Relaxed surfaces of Fe7CrMo12O48 (R3)

Miller indices refer to the conventional cell with roughly a = 9.2 Å, c = 47.9 Å. A slab's termination, or an adsorbate's site, needn't be the most stable one. Unless it was free, the lattice is the bulk crystal's, which may come from another functional.

A (10-14) slab with NH3 added as an adsorbate (2 Cr, 14 Fe, 3 H, 24 Mo, 1 N and 96 O atoms, net moment 24 μB), relaxed in r2SCAN+U with the first 40 atoms held:
140
Lattice="9.1462 0 0 0 19.1682 0 0 0 27.9826" pbc="T T F"
O 3.789 2.672 6.121
O 3.763 12.23 6.099
O 0.411 7.252 6.25
O 0.392 16.828 6.282
O 3.061 7.061 7.289
O 3.057 16.663 7.29
O 3.757 0.157 7.425
O 3.743 9.728 7.424
Mo 3.312 1.903 7.54
Mo 1.322 6.631 7.527
Mo 3.302 11.475 7.531
O 1.092 4.835 7.599
O 1.11 14.427 7.637
Mo 1.322 16.223 7.552
O 1.523 2.117 7.755
O 1.513 11.703 7.765
Fe 0.063 3.3 8.15
Fe 4.483 8.071 8.07
Fe 4.48 17.664 8.072
Fe 0.062 12.888 8.16
O 7.606 4.542 8.293
O 7.621 14.163 8.285
O 7.899 1.814 8.354
O 7.897 11.41 8.366
O 5.417 6.349 8.472
O 6.195 9.079 8.504
O 5.41 15.942 8.481
O 6.197 18.665 8.517
O 4.238 2.628 8.891
O 4.245 12.202 8.866
O 0.745 7.364 9.047
O 0.759 16.966 9.074
Mo 6.558 5.395 9.43
Mo 6.575 15.006 9.428
Mo 7.138 0.658 9.464
Mo 7.143 10.229 9.459
O 3.873 8.201 9.856
O 3.863 17.796 9.856
O 0.31 3.43 10.024
O 0.281 13.039 10.038
O 8.396 9.345 10.311
O 7.546 6.498 10.385
O 7.552 16.129 10.361
O 8.375 18.953 10.352
O 5.733 4.265 10.509
O 5.773 13.872 10.527
O 6.07 1.477 10.615
O 6.084 11.011 10.637
Cr 4.558 2.728 10.793
Fe 0.009 7.587 10.826
Fe 4.56 12.335 10.786
Fe 0.014 17.201 10.853
O 3.006 3.924 11.009
O 2.983 13.531 11.037
O 3.363 1.176 11.091
O 3.313 10.739 11.082
Mo 1.293 4.157 11.338
Mo 3.262 9 11.337
Mo 3.279 18.601 11.342
O 0.939 5.874 11.418
Mo 1.265 13.763 11.351
O 0.924 15.48 11.44
O 1.589 8.536 11.568
O 1.601 18.163 11.582
O 8.216 7.882 12.571
O 8.244 17.392 12.603
O 4.93 2.777 12.72
O 4.931 12.31 12.747
O 4.181 8.544 12.773
O 4.214 18.121 12.759
O 0.867 3.431 12.877
O 0.821 13.033 12.879
O 7.57 2.72 13.921
O 8.225 5.411 13.976
O 7.56 12.34 13.958
Mo 5.872 2.332 14.134
Mo 7.814 7.111 14.084
Mo 5.887 11.852 14.146
O 8.249 15.026 14.192
Mo 7.903 16.759 14.195
O 5.847 10.114 14.422
O 5.735 0.616 14.481
O 6.098 7.297 14.453
O 6.197 17.047 14.574
Fe 9.125 3.713 14.663
Fe 9.141 13.298 14.695
Fe 4.582 8.549 14.769
Fe 4.56 18.14 14.774
O 3.013 0.287 14.953
O 3.125 9.926 15.015
O 3.395 16.579 15.136
O 1.558 4.828 15.199
O 3.355 7.048 15.191
O 1.647 14.327 15.161
O 0.79 2.042 15.336
O 8.817 7.89 15.342
O 0.819 11.572 15.269
O 9.028 17.6 15.279
O 5.246 3.252 15.526
O 5.215 12.711 15.555
Mo 2.022 1.099 16.168
Mo 2.5 5.9 16.231
Mo 2.04 10.698 16.179
Mo 2.524 15.454 16.187
O 8.28 4.066 16.392
O 8.446 13.485 16.519
O 5.012 8.712 16.686
O 4.83 18.325 16.725
O 3.028 2.202 17.122
O 3.601 4.914 17.191
Fe 9.033 8.054 17.229
O 1.269 9.474 17.199
O 2.961 11.833 17.177
O 3.618 14.509 17.204
O 7.708 16.218 17.204
O 1.368 16.299 17.223
Cr 9.061 17.65 17.238
O 7.658 18.985 17.232
O 1.268 19.08 17.241
O 1.408 6.752 17.328
Fe 4.696 3.27 17.353
Fe 4.677 12.84 17.376
O 7.712 9.337 17.728
O 7.875 6.612 17.787
Mo 7.721 14.516 17.785
Mo 5.989 19.109 17.845
Mo 7.741 4.815 17.921
O 5.535 1.672 18.019
Mo 5.933 9.498 18.004
O 5.476 11.24 18.071
O 6.061 13.931 18.14
O 6.033 4.338 18.213
O 8.718 4.26 19.184
O 8.664 14.477 19.199
N 9.047 17.562 19.317
O 5.951 18.337 19.362
O 5.515 8.767 19.464
H 0.078 16.602 19.612
H 8.133 17.833 19.682
H 0.605 18.163 19.73

A (10-14) slab (2 Cr, 14 Fe, 24 Mo and 96 O atoms, net moment 24 μB), relaxed in r2SCAN+U with the first 40 atoms held:
136
Lattice="9.1462 0 0 0 19.1682 0 0 0 27.9826" pbc="T T F"
O 3.789 2.672 6.121
O 3.763 12.23 6.099
O 0.411 7.252 6.25
O 0.392 16.828 6.282
O 3.061 7.061 7.289
O 3.057 16.663 7.29
O 3.757 0.157 7.425
O 3.743 9.728 7.424
Mo 3.312 1.903 7.54
Mo 1.322 6.631 7.527
Mo 3.302 11.475 7.531
O 1.092 4.835 7.599
O 1.11 14.427 7.637
Mo 1.322 16.223 7.552
O 1.523 2.117 7.755
O 1.513 11.703 7.765
Fe 0.063 3.3 8.15
Fe 4.483 8.071 8.07
Fe 4.48 17.664 8.072
Fe 0.062 12.888 8.16
O 7.606 4.542 8.293
O 7.621 14.163 8.285
O 7.899 1.814 8.354
O 7.897 11.41 8.366
O 5.417 6.349 8.472
O 6.195 9.079 8.504
O 5.41 15.942 8.481
O 6.197 18.665 8.517
O 4.238 2.628 8.891
O 4.245 12.202 8.866
O 0.745 7.364 9.047
O 0.759 16.966 9.074
Mo 6.558 5.395 9.43
Mo 6.575 15.006 9.428
Mo 7.138 0.658 9.464
Mo 7.143 10.229 9.459
O 3.873 8.201 9.856
O 3.863 17.796 9.856
O 0.31 3.43 10.024
O 0.281 13.039 10.038
O 8.396 9.345 10.31
O 7.546 6.498 10.384
O 7.548 16.129 10.371
O 8.375 18.951 10.35
O 5.734 4.264 10.51
O 5.773 13.871 10.524
O 6.07 1.475 10.615
O 6.084 11.012 10.638
Cr 4.558 2.728 10.795
Fe 0.009 7.586 10.827
Fe 4.558 12.332 10.789
Fe 0.012 17.199 10.849
O 3.008 3.924 11.01
O 2.984 13.542 11.024
O 3.36 1.177 11.089
O 3.311 10.741 11.081
Mo 1.294 4.157 11.337
Mo 3.26 9.001 11.335
Mo 1.268 13.764 11.349
Mo 3.272 18.601 11.338
O 0.94 5.874 11.418
O 0.915 15.48 11.447
O 1.587 8.537 11.566
O 1.592 18.165 11.576
O 8.22 7.878 12.57
O 8.247 17.433 12.616
O 4.932 2.762 12.722
O 4.177 8.542 12.769
O 4.919 12.313 12.752
O 4.198 18.114 12.755
O 0.866 3.426 12.872
O 0.844 13.025 12.879
O 7.569 2.716 13.921
O 7.564 12.318 13.923
O 8.23 5.406 13.978
Mo 5.88 2.289 14.125
Mo 7.818 7.107 14.084
Mo 5.89 11.842 14.139
O 8.236 15.008 14.106
Mo 7.856 16.722 14.161
O 5.786 0.557 14.414
O 6.1 7.289 14.444
O 5.846 10.104 14.406
O 6.144 16.941 14.517
Fe 9.127 3.71 14.661
Fe 9.133 13.274 14.683
Fe 4.583 8.539 14.768
Fe 4.56 18.135 14.764
O 3.055 0.309 14.977
O 3.128 9.924 15.02
O 3.362 16.594 15.132
O 1.563 4.815 15.193
O 3.355 7.039 15.179
O 1.598 14.355 15.186
O 0.801 2.03 15.318
O 8.82 7.887 15.341
O 0.82 11.577 15.287
O 8.908 17.541 15.361
O 5.234 3.161 15.536
O 5.242 12.688 15.565
Mo 2.023 1.101 16.176
Mo 2.51 5.885 16.223
Mo 2.045 10.692 16.187
Mo 2.523 15.458 16.197
O 8.289 4.038 16.39
O 8.352 13.51 16.447
O 5.023 8.688 16.676
O 4.925 18.286 16.68
O 2.997 2.198 17.162
O 3.622 4.896 17.167
Fe 9.042 8.035 17.231
O 1.277 9.462 17.2
O 2.97 11.823 17.184
O 3.64 14.499 17.165
Cr 9.074 17.612 17.224
O 1.249 19.053 17.202
O 1.42 6.735 17.325
O 1.405 16.316 17.27
Fe 4.698 3.235 17.371
Fe 4.692 12.819 17.389
O 7.828 16.174 17.52
O 7.692 18.869 17.569
O 7.722 9.314 17.731
O 7.874 6.591 17.763
Mo 7.746 4.794 17.916
Mo 7.746 14.404 17.873
Mo 5.939 19.052 17.947
O 5.517 1.632 18.025
Mo 5.94 9.467 18.003
O 5.478 11.206 18.067
O 6.04 4.305 18.209
O 6.052 13.888 18.195
O 8.728 4.259 19.179
O 8.721 14.044 19.201
O 5.591 18.322 19.426
O 5.518 8.728 19.456
